Relaxed structures from a DFT study of cyclo[C(CH3)CH2CH2CH2CH2] adsorbed on Ru(0001)

They can include metastable forms and reference structures, such as a clean host or a free molecule. Learned potentials proposed many of the starting structures, and made any amorphous part.

A slab (C6H11Ru64), relaxed in rev-vdW-DF2 with the first 32 atoms held:
81
Lattice="10.8425 0 0 -5.4212 9.3898 0 0 0 25" pbc="T T F"
Ru 0 1.565 6
Ru 2.711 1.565 6
Ru 5.421 1.565 6
Ru 8.132 1.565 6
Ru -1.355 3.912 6
Ru 1.355 3.912 6
Ru 4.066 3.912 6
Ru 6.777 3.912 6
Ru -2.711 6.26 6
Ru 0 6.26 6
Ru 2.711 6.26 6
Ru 5.421 6.26 6
Ru -4.066 8.607 6
Ru -1.355 8.607 6
Ru 1.355 8.607 6
Ru 4.066 8.607 6
Ru 1.355 0.783 8.138
Ru 4.066 0.783 8.138
Ru 6.777 0.783 8.138
Ru 9.487 0.783 8.138
Ru 0 3.13 8.138
Ru 2.711 3.13 8.138
Ru 5.421 3.13 8.138
Ru 8.132 3.13 8.138
Ru -1.355 5.477 8.138
Ru 1.355 5.477 8.138
Ru 4.066 5.477 8.138
Ru 6.777 5.477 8.138
Ru -2.711 7.825 8.138
Ru 0 7.825 8.138
Ru 2.711 7.825 8.138
Ru 5.421 7.825 8.138
Ru 0.005 1.567 10.262
Ru 2.715 1.562 10.268
Ru 5.428 1.563 10.272
Ru 8.14 1.561 10.268
Ru -1.34 3.902 10.262
Ru 1.355 3.904 10.261
Ru 4.072 3.905 10.276
Ru 6.784 3.905 10.277
Ru -2.704 6.261 10.282
Ru 0.007 6.261 10.261
Ru 2.717 6.259 10.28
Ru 5.428 6.254 10.269
Ru -4.056 8.598 10.271
Ru -1.349 8.604 10.266
Ru 1.362 8.605 10.265
Ru 4.07 8.599 10.27
Ru 1.365 0.77 12.328
Ru 4.078 0.778 12.332
Ru 6.766 0.779 12.331
Ru 9.483 0.766 12.328
Ru 2.731 3.128 12.331
Ru 5.422 3.127 12.339
Ru 8.114 3.126 12.333
Ru -1.37 5.497 12.33
Ru 1.381 5.499 12.325
Ru 4.079 5.48 12.332
Ru 6.768 5.481 12.332
Ru -2.71 7.831 12.333
Ru 2.713 7.826 12.333
Ru 5.424 7.799 12.323
Ru 0.004 7.854 12.325
Ru 0.001 3.147 12.387
H 9.645 0.619 14.433
H 1.134 0.644 14.459
H -0.963 5.433 14.461
H 0.859 5.436 14.511
C -0.044 3.414 14.559
H 8.636 2.83 14.667
H 2.115 2.857 14.747
C -0.058 4.897 14.86
C -1.238 2.692 15.2
C 1.133 2.704 15.245
C 0.725 1.231 15.331
C 10.025 1.224 15.309
H -0.1 5.093 15.955
H 1.151 0.718 16.206
H 9.577 0.713 16.174
H -1.402 3.109 16.218
H 1.247 3.118 16.27

A slab (C6H11Ru64), relaxed in rev-vdW-DF2 with the first 32 atoms held:
81
Lattice="10.8425 0 0 -5.4212 9.3898 0 0 0 25" pbc="T T F"
Ru 0 1.565 6
Ru 2.711 1.565 6
Ru 5.421 1.565 6
Ru 8.132 1.565 6
Ru -1.355 3.912 6
Ru 1.355 3.912 6
Ru 4.066 3.912 6
Ru 6.777 3.912 6
Ru -2.711 6.26 6
Ru 0 6.26 6
Ru 2.711 6.26 6
Ru 5.421 6.26 6
Ru -4.066 8.607 6
Ru -1.355 8.607 6
Ru 1.355 8.607 6
Ru 4.066 8.607 6
Ru 1.355 0.783 8.138
Ru 4.066 0.783 8.138
Ru 6.777 0.783 8.138
Ru 9.487 0.783 8.138
Ru 0 3.13 8.138
Ru 2.711 3.13 8.138
Ru 5.421 3.13 8.138
Ru 8.132 3.13 8.138
Ru -1.355 5.477 8.138
Ru 1.355 5.477 8.138
Ru 4.066 5.477 8.138
Ru 6.777 5.477 8.138
Ru -2.711 7.825 8.138
Ru 0 7.825 8.138
Ru 2.711 7.825 8.138
Ru 5.421 7.825 8.138
Ru 0.008 1.563 10.268
Ru 2.719 1.561 10.263
Ru 5.426 1.567 10.258
Ru 8.139 1.557 10.264
Ru -1.345 3.908 10.28
Ru 1.36 3.906 10.277
Ru 4.08 3.904 10.258
Ru 6.772 3.904 10.261
Ru -2.701 6.258 10.28
Ru 0.001 6.252 10.269
Ru 2.717 6.26 10.275
Ru 5.424 6.26 10.264
Ru -4.057 8.604 10.265
Ru -1.35 8.604 10.276
Ru 1.365 8.6 10.274
Ru 4.075 8.605 10.273
Ru 6.778 0.747 12.316
Ru 1.356 0.782 12.336
Ru 4.067 0.769 12.328
Ru 9.505 0.768 12.327
Ru 0.023 3.126 12.337
Ru 2.702 3.131 12.326
Ru 8.151 3.119 12.338
Ru -1.331 5.489 12.333
Ru 1.354 5.475 12.332
Ru 4.042 5.49 12.318
Ru 6.783 5.497 12.338
Ru -2.698 7.84 12.336
Ru 0.002 7.818 12.333
Ru 2.719 7.826 12.337
Ru 5.421 7.843 12.327
Ru 5.453 3.145 12.392
H 7.98 3.057 14.317
H 6.642 5.38 14.32
C 5.772 3.332 14.527
H 4.537 1.592 15.029
H 7.125 1.632 14.998
C 7.109 2.734 14.982
H 3.647 3.136 15.028
C 5.929 4.787 14.986
H 4.984 5.354 15.007
C 4.613 2.664 15.277
H 4.741 2.74 16.375
C 7.429 3.387 16.351
C 6.658 4.732 16.352
H 8.511 3.523 16.488
H 7.322 5.597 16.487
H 7.081 2.73 17.161
H 5.918 4.765 17.166

A slab (C6H11Ru64), relaxed in rev-vdW-DF2 with the first 32 atoms held:
81
Lattice="10.8425 0 0 -5.4212 9.3898 0 0 0 25" pbc="T T F"
Ru 0 1.565 6
Ru 2.711 1.565 6
Ru 5.421 1.565 6
Ru 8.132 1.565 6
Ru -1.355 3.912 6
Ru 1.355 3.912 6
Ru 4.066 3.912 6
Ru 6.777 3.912 6
Ru -2.711 6.26 6
Ru 0 6.26 6
Ru 2.711 6.26 6
Ru 5.421 6.26 6
Ru -4.066 8.607 6
Ru -1.355 8.607 6
Ru 1.355 8.607 6
Ru 4.066 8.607 6
Ru 1.355 0.783 8.138
Ru 4.066 0.783 8.138
Ru 6.777 0.783 8.138
Ru 9.487 0.783 8.138
Ru 0 3.13 8.138
Ru 2.711 3.13 8.138
Ru 5.421 3.13 8.138
Ru 8.132 3.13 8.138
Ru -1.355 5.477 8.138
Ru 1.355 5.477 8.138
Ru 4.066 5.477 8.138
Ru 6.777 5.477 8.138
Ru -2.711 7.825 8.138
Ru 0 7.825 8.138
Ru 2.711 7.825 8.138
Ru 5.421 7.825 8.138
Ru 0.018 1.56 10.261
Ru 2.713 1.554 10.258
Ru 5.433 1.561 10.273
Ru 8.139 1.556 10.282
Ru -1.35 3.912 10.275
Ru 1.362 3.909 10.265
Ru 4.069 3.909 10.277
Ru 6.785 3.911 10.27
Ru 5.428 6.248 10.272
Ru -2.702 6.26 10.279
Ru 0.005 6.255 10.268
Ru 2.717 6.257 10.266
Ru -4.066 8.611 10.261
Ru -1.348 8.606 10.262
Ru 1.363 8.603 10.272
Ru 4.069 8.602 10.265
Ru 4.105 0.791 12.313
Ru 6.768 0.776 12.336
Ru 9.483 0.788 12.34
Ru 2.727 3.133 12.332
Ru 5.431 3.133 12.331
Ru 8.13 3.136 12.332
Ru -0.012 3.16 12.319
Ru -1.347 5.468 12.337
Ru 1.355 5.485 12.333
Ru 4.061 5.465 12.332
Ru 6.781 5.455 12.33
Ru -2.706 7.826 12.341
Ru 0.013 7.821 12.33
Ru 2.691 7.813 12.328
Ru 5.404 7.786 12.328
Ru 1.347 0.779 12.386
H -2.803 8.301 14.273
H 9.848 0.635 14.401
H 5.26 7.638 14.438
C 1.28 0.732 14.565
H 2.675 2.439 14.729
H 0.945 2.871 14.902
C -0.131 0.356 15.075
C 1.696 2.092 15.124
C -3.235 8.98 15.084
C 5.338 8.257 15.38
H -2.324 9.358 15.575
H -0.362 0.921 16.001
H -3.766 7.032 15.989
H 4.514 7.896 16.012
C -4.107 8.077 15.97
H 1.802 2.05 16.23
H -4.098 8.455 17.007

A slab (C6H11Ru64), relaxed in rev-vdW-DF2 with the first 32 atoms held:
81
Lattice="10.8425 0 0 -5.4212 9.3898 0 0 0 25" pbc="T T F"
Ru 0 1.565 6
Ru 2.711 1.565 6
Ru 5.421 1.565 6
Ru 8.132 1.565 6
Ru -1.355 3.912 6
Ru 1.355 3.912 6
Ru 4.066 3.912 6
Ru 6.777 3.912 6
Ru -2.711 6.26 6
Ru 0 6.26 6
Ru 2.711 6.26 6
Ru 5.421 6.26 6
Ru -4.066 8.607 6
Ru -1.355 8.607 6
Ru 1.355 8.607 6
Ru 4.066 8.607 6
Ru 1.355 0.783 8.138
Ru 4.066 0.783 8.138
Ru 6.777 0.783 8.138
Ru 9.487 0.783 8.138
Ru 0 3.13 8.138
Ru 2.711 3.13 8.138
Ru 5.421 3.13 8.138
Ru 8.132 3.13 8.138
Ru -1.355 5.477 8.138
Ru 1.355 5.477 8.138
Ru 4.066 5.477 8.138
Ru 6.777 5.477 8.138
Ru -2.711 7.825 8.138
Ru 0 7.825 8.138
Ru 2.711 7.825 8.138
Ru 5.421 7.825 8.138
Ru 0.017 1.557 10.263
Ru 2.711 1.559 10.262
Ru 5.434 1.561 10.271
Ru 8.134 1.559 10.282
Ru -1.345 3.91 10.278
Ru 1.363 3.908 10.268
Ru 4.076 3.913 10.27
Ru 6.785 3.909 10.269
Ru -2.701 6.258 10.275
Ru 0.005 6.255 10.272
Ru 2.716 6.256 10.265
Ru 5.425 6.255 10.279
Ru -4.059 8.612 10.261
Ru -1.351 8.605 10.268
Ru 1.361 8.604 10.266
Ru 4.069 8.601 10.261
Ru 4.081 0.779 12.329
Ru 6.77 0.779 12.333
Ru 9.464 0.784 12.332
Ru -0.005 3.149 12.334
Ru 2.725 3.142 12.327
Ru 5.445 3.14 12.323
Ru 8.124 3.136 12.332
Ru -1.353 5.48 12.338
Ru 1.353 5.49 12.33
Ru 4.068 5.477 12.332
Ru 6.781 5.466 12.332
Ru -2.7 7.809 12.331
Ru 0.009 7.817 12.333
Ru 2.688 7.806 12.325
Ru 5.415 7.791 12.323
Ru 1.339 0.775 12.388
H 9.693 0.524 14.441
H 2.937 3.098 14.42
H 4.051 1.05 14.473
H 5.168 8.329 14.537
C 1.063 0.717 14.558
H 0.51 2.893 14.628
H -2.817 8.503 14.784
C 10.603 0.008 14.861
C 1.101 2.121 15.178
C 2.254 0.05 15.265
C 3.337 1.13 15.341
C 2.586 2.477 15.296
H 4.974 9.372 15.955
H 3.988 1.024 16.222
H 0.644 2.078 16.19
H 2.801 3.127 16.157
H -3.481 9.157 16.293

A slab (C6H11Ru64), relaxed in rev-vdW-DF2 with the first 32 atoms held:
81
Lattice="10.8425 0 0 -5.4212 9.3898 0 0 0 25" pbc="T T F"
Ru 0 1.565 6
Ru 2.711 1.565 6
Ru 5.421 1.565 6
Ru 8.132 1.565 6
Ru -1.355 3.912 6
Ru 1.355 3.912 6
Ru 4.066 3.912 6
Ru 6.777 3.912 6
Ru -2.711 6.26 6
Ru 0 6.26 6
Ru 2.711 6.26 6
Ru 5.421 6.26 6
Ru -4.066 8.607 6
Ru -1.355 8.607 6
Ru 1.355 8.607 6
Ru 4.066 8.607 6
Ru 1.355 0.783 8.138
Ru 4.066 0.783 8.138
Ru 6.777 0.783 8.138
Ru 9.487 0.783 8.138
Ru 0 3.13 8.138
Ru 2.711 3.13 8.138
Ru 5.421 3.13 8.138
Ru 8.132 3.13 8.138
Ru -1.355 5.477 8.138
Ru 1.355 5.477 8.138
Ru 4.066 5.477 8.138
Ru 6.777 5.477 8.138
Ru -2.711 7.825 8.138
Ru 0 7.825 8.138
Ru 2.711 7.825 8.138
Ru 5.421 7.825 8.138
Ru 0.007 1.568 10.269
Ru 2.719 1.564 10.277
Ru 5.429 1.56 10.263
Ru 8.137 1.562 10.276
Ru -1.349 3.905 10.279
Ru 1.364 3.905 10.281
Ru 4.071 3.907 10.268
Ru 6.784 3.907 10.265
Ru -2.709 6.258 10.264
Ru 0.005 6.268 10.261
Ru 2.721 6.258 10.264
Ru 5.428 6.253 10.273
Ru -4.062 8.602 10.275
Ru -1.341 8.6 10.258
Ru 1.356 8.602 10.259
Ru 4.077 8.602 10.274
Ru 1.357 0.784 12.332
Ru 4.061 0.789 12.327
Ru 6.789 0.789 12.328
Ru 9.494 0.784 12.333
Ru 0.002 3.103 12.333
Ru 2.726 3.112 12.337
Ru 5.423 3.129 12.336
Ru 8.125 3.112 12.336
Ru -1.369 5.462 12.337
Ru 1.375 5.466 12.338
Ru 4.087 5.469 12.327
Ru 6.761 5.468 12.327
Ru -2.734 7.839 12.318
Ru 2.742 7.841 12.317
Ru 5.425 7.817 12.337
Ru 0.004 7.79 12.392
H -1.345 5.649 14.316
H 1.328 5.634 14.315
C 0 7.418 14.527
C 1.178 6.549 14.983
C -1.188 6.564 14.983
H -2.149 7.103 14.998
H 2.144 7.078 15.004
H -0.88 9.363 15.029
H 0.903 9.352 15.029
C 0.008 8.756 15.277
C 0.765 5.944 16.349
C -0.785 5.96 16.352
H 0.007 8.608 16.376
H 1.175 4.932 16.479
H -1.217 4.959 16.491
H -1.173 6.595 17.162
H 1.17 6.562 17.164
